Relaxed structures: Ni(001) on Mg2SiO4(100) (olivine structure)

The metal film is strained to fit the substrate, and the learned potential PET-MAD placed it. DFT then relaxed the substrate's upper half and the film's two nearest planes, with the rest of the film rigid.

The interface (24 Mg, 56 Ni, 48 O and 12 Si atoms), relaxed in r2SCAN+rVV10:
140
Lattice="-5.9557 4.7432 0 -5.9557 -9.4864 0 0 0 27.0917" pbc="T T F"
Mg -7.447 -6.914 5.5
Mg -7.447 -2.17 5.5
Mg -1.492 -2.17 5.5
O -9.093 -6.077 5.678
O -5.801 -6.078 5.678
O -9.093 -1.334 5.678
O -5.801 -1.334 5.678
O -3.137 -1.334 5.678
O -5.801 3.409 5.678
Si -4.469 -6.73 6.356
Si -4.469 -1.987 6.356
Si -4.469 2.757 6.356
O -10.424 -3.578 6.511
O -4.469 -3.578 6.511
O -4.469 1.166 6.511
O -7.447 -8.232 6.859
O -7.447 -3.489 6.859
O -7.447 1.255 6.859
Mg -11.864 -4.72 7.341
Mg -8.986 -4.72 7.342
Mg -5.908 -4.72 7.341
Mg -3.03 -4.72 7.342
Mg -5.908 0.024 7.341
Mg -3.03 0.024 7.342
O -4.469 -6.024 7.875
O -4.469 -1.28 7.875
O -4.469 3.463 7.875
O -7.446 -5.875 8.245
O -7.446 -1.131 8.245
O -1.491 -1.131 8.245
Si -7.446 -7.482 8.363
Si -7.446 -2.739 8.363
Si -7.446 2.004 8.363
O -6.149 -8.187 9.05
O -6.149 -3.444 9.05
O -6.149 1.299 9.05
O -8.743 -3.445 9.05
O -2.788 -3.445 9.05
O -2.788 1.299 9.05
Mg -10.423 -2.413 9.618
Mg -4.467 -2.413 9.618
Mg -4.467 2.331 9.618
Mg -7.451 -4.78 10.187
Mg -7.448 -0.033 10.197
Mg -1.491 -0.039 10.185
O -9.124 -5.812 10.746
O -5.772 -5.81 10.741
O -9.123 -1.068 10.748
O -5.777 -1.067 10.741
O -3.167 -1.069 10.739
O -5.774 3.672 10.743
Si -10.429 -5.109 11.425
Si -4.471 -5.102 11.424
Si -4.47 -0.364 11.421
O -10.429 -3.499 11.55
O -4.47 -3.494 11.534
O -4.473 1.245 11.539
O -7.473 -3.668 11.963
O -7.438 1.068 12.013
O -1.488 1.08 11.951
Mg -6.009 -2.346 12.45
Mg -8.901 -7.093 12.461
Mg -5.994 -7.092 12.451
Mg -8.917 -2.352 12.464
Mg -2.946 -2.36 12.463
Mg -5.985 2.379 12.474
O -10.429 -5.858 12.913
O -4.478 -5.844 12.916
O -4.472 -1.126 12.9
O -7.424 -5.969 13.315
O -7.48 -1.239 13.323
O -1.487 -1.223 13.308
Si -7.447 -4.38 13.469
Si -7.453 0.345 13.517
Si -1.503 0.369 13.457
O -6.135 -3.648 14.146
O -2.846 1.034 14.13
O -6.138 -8.435 14.162
O -8.784 -3.773 14.197
O -2.84 -3.717 14.197
O -6.103 0.953 14.234
Mg -10.463 -4.713 14.423
Mg -4.507 -4.716 14.443
Mg -4.409 -0.045 14.444
Ni -6.4 -2.857 16.143
Ni -6.139 -8.278 16.252
Ni -8.724 -4.138 16.288
Ni -3.105 -3.448 16.275
Ni -5.883 0.536 16.33
Ni -3.571 2.007 16.333
Ni -7.411 -6.177 16.444
Ni -2.411 -0.162 16.425
Ni -6.954 2.695 16.431
Ni -10.038 -2.109 16.511
Ni -4.466 -1.468 16.545
Ni -7.896 -0.88 16.453
Ni -10.827 -5.546 16.652
Ni -5.304 -4.886 16.699
Ni -7.87 -7.919 18.082
Ni -5.789 -6.627 18.142
Ni -9.079 -5.862 18.124
Ni -7.046 -4.495 18.123
Ni -10.399 -3.824 18.131
Ni -4.858 -3.148 18.147
Ni -8.276 -2.51 18.095
Ni -2.729 -1.799 18.107
Ni -6.204 -1.161 18.087
Ni -0.655 -0.441 18.13
Ni -4.079 0.235 18.112
Ni -7.446 0.901 18.108
Ni -5.311 2.211 18.125
Ni -3.556 -5.177 18.151
Ni -6.163 -8.249 19.868
Ni -7.439 -6.216 19.868
Ni -10.842 -5.538 19.868
Ni -5.312 -4.861 19.868
Ni -8.715 -4.183 19.868
Ni -3.185 -3.505 19.868
Ni -6.588 -2.828 19.868
Ni -9.992 -2.15 19.868
Ni -4.461 -1.473 19.868
Ni -7.864 -0.795 19.868
Ni -2.334 -0.118 19.868
Ni -5.737 0.56 19.868
Ni -3.61 1.915 19.868
Ni -7.014 2.593 19.868
Ni -7.864 -7.91 21.601
Ni -5.737 -6.555 21.601
Ni -9.141 -5.877 21.601
Ni -3.61 -5.199 21.601
Ni -7.014 -4.522 21.601
Ni -10.417 -3.844 21.601
Ni -4.887 -3.167 21.601
Ni -8.29 -2.489 21.601
Ni -2.76 -1.812 21.601
Ni -6.163 -1.134 21.601
Ni -0.633 -0.456 21.601
Ni -4.036 0.221 21.601
Ni -7.439 0.899 21.601
Ni -5.312 2.254 21.601

The substrate's slab alone (24 Mg, 48 O and 12 Si atoms), relaxed in r2SCAN+rVV10:
84
Lattice="-5.9557 4.7432 0 -5.9557 -9.4864 0 0 0 27.0917" pbc="T T F"
Mg -7.447 -6.914 5.5
Mg -7.447 -2.17 5.5
Mg -1.492 -2.17 5.5
O -9.093 -6.077 5.678
O -5.801 -6.078 5.678
O -9.093 -1.334 5.678
O -5.801 -1.334 5.678
O -3.137 -1.334 5.678
O -5.801 3.409 5.678
Si -4.469 -6.73 6.356
Si -4.469 -1.987 6.356
Si -4.469 2.757 6.356
O -10.424 -3.578 6.511
O -4.469 -3.578 6.511
O -4.469 1.166 6.511
O -7.447 -8.232 6.859
O -7.447 -3.489 6.859
O -7.447 1.255 6.859
Mg -11.864 -4.72 7.341
Mg -8.986 -4.72 7.342
Mg -5.908 -4.72 7.341
Mg -3.03 -4.72 7.342
Mg -5.908 0.024 7.341
Mg -3.03 0.024 7.342
O -4.469 -6.024 7.875
O -4.469 -1.28 7.875
O -4.469 3.463 7.875
O -7.446 -5.875 8.245
O -7.446 -1.131 8.245
O -1.491 -1.131 8.245
Si -7.446 -7.482 8.363
Si -7.446 -2.739 8.363
Si -7.446 2.004 8.363
O -6.149 -8.187 9.05
O -6.149 -3.444 9.05
O -6.149 1.299 9.05
O -8.743 -3.445 9.05
O -2.788 -3.445 9.05
O -2.788 1.299 9.05
Mg -10.423 -2.413 9.618
Mg -4.467 -2.413 9.618
Mg -4.467 2.331 9.618
Mg -7.446 -4.773 10.202
Mg -7.446 -0.03 10.202
Mg -1.491 -0.03 10.202
O -9.126 -5.814 10.746
O -5.767 -5.814 10.746
O -9.126 -1.071 10.746
O -5.767 -1.071 10.746
O -3.171 -1.071 10.746
O -5.767 3.672 10.746
Si -10.425 -5.108 11.431
Si -4.469 -5.108 11.431
Si -4.469 -0.365 11.431
O -10.424 -3.5 11.55
O -4.469 -3.5 11.55
O -4.469 1.243 11.55
O -7.447 -3.645 11.928
O -7.447 1.098 11.928
O -1.491 1.098 11.928
Mg -8.887 -7.086 12.456
Mg -6.007 -7.086 12.455
Mg -8.887 -2.343 12.456
Mg -6.007 -2.343 12.455
Mg -2.931 -2.343 12.456
Mg -6.007 2.4 12.455
O -10.425 -5.856 12.938
O -4.469 -5.856 12.938
O -4.469 -1.113 12.938
O -7.447 -5.943 13.286
O -7.447 -1.2 13.286
O -1.491 -1.2 13.286
Si -7.447 -4.353 13.447
Si -7.447 0.391 13.447
Si -1.491 0.391 13.447
O -6.115 -8.444 14.124
O -8.779 -3.701 14.124
O -6.115 -3.7 14.124
O -2.824 -3.701 14.124
O -6.115 1.043 14.124
O -2.824 1.043 14.124
Mg -10.425 -4.537 14.296
Mg -4.469 -4.538 14.296
Mg -4.469 0.206 14.296

The strained film alone (56 Ni atoms), relaxed in r2SCAN+rVV10:
56
Lattice="-5.9557 4.7432 0 -5.9557 -9.4864 0 0 0 27.0917" pbc="T T F"
Ni -5.949 -7.834 16.549
Ni -7.225 -5.802 16.549
Ni -10.629 -5.124 16.549
Ni -5.098 -4.446 16.549
Ni -8.502 -3.769 16.549
Ni -2.971 -3.091 16.549
Ni -6.375 -2.414 16.549
Ni -9.778 -1.736 16.549
Ni -4.248 -1.059 16.549
Ni -7.651 -0.381 16.549
Ni -2.121 0.297 16.549
Ni -5.524 0.974 16.549
Ni -3.397 2.329 16.549
Ni -6.8 3.007 16.549
Ni -7.651 -7.496 18.21
Ni -5.524 -6.141 18.21
Ni -8.927 -5.463 18.21
Ni -3.397 -4.785 18.21
Ni -6.8 -4.108 18.21
Ni -10.203 -3.43 18.21
Ni -4.673 -2.753 18.21
Ni -8.076 -2.075 18.21
Ni -2.546 -1.397 18.21
Ni -5.949 -0.72 18.21
Ni -0.419 -0.042 18.21
Ni -3.822 0.635 18.21
Ni -7.226 1.313 18.21
Ni -5.099 2.668 18.21
Ni -5.95 -7.836 19.966
Ni -7.226 -5.803 19.966
Ni -10.63 -5.125 19.966
Ni -5.099 -4.448 19.966
Ni -8.503 -3.77 19.966
Ni -2.972 -3.092 19.966
Ni -6.376 -2.415 19.966
Ni -9.779 -1.737 19.966
Ni -4.249 -1.06 19.966
Ni -7.652 -0.382 19.966
Ni -2.122 0.296 19.966
Ni -5.525 0.973 19.966
Ni -3.398 2.328 19.966
Ni -6.801 3.006 19.966
Ni -7.652 -7.497 21.699
Ni -5.525 -6.142 21.699
Ni -8.928 -5.464 21.699
Ni -3.398 -4.786 21.699
Ni -6.801 -4.109 21.699
Ni -10.204 -3.431 21.699
Ni -4.674 -2.754 21.699
Ni -8.077 -2.076 21.699
Ni -2.547 -1.398 21.699
Ni -5.95 -0.721 21.699
Ni -0.42 -0.043 21.699
Ni -3.823 0.634 21.699
Ni -7.226 1.312 21.699
Ni -5.099 2.667 21.699
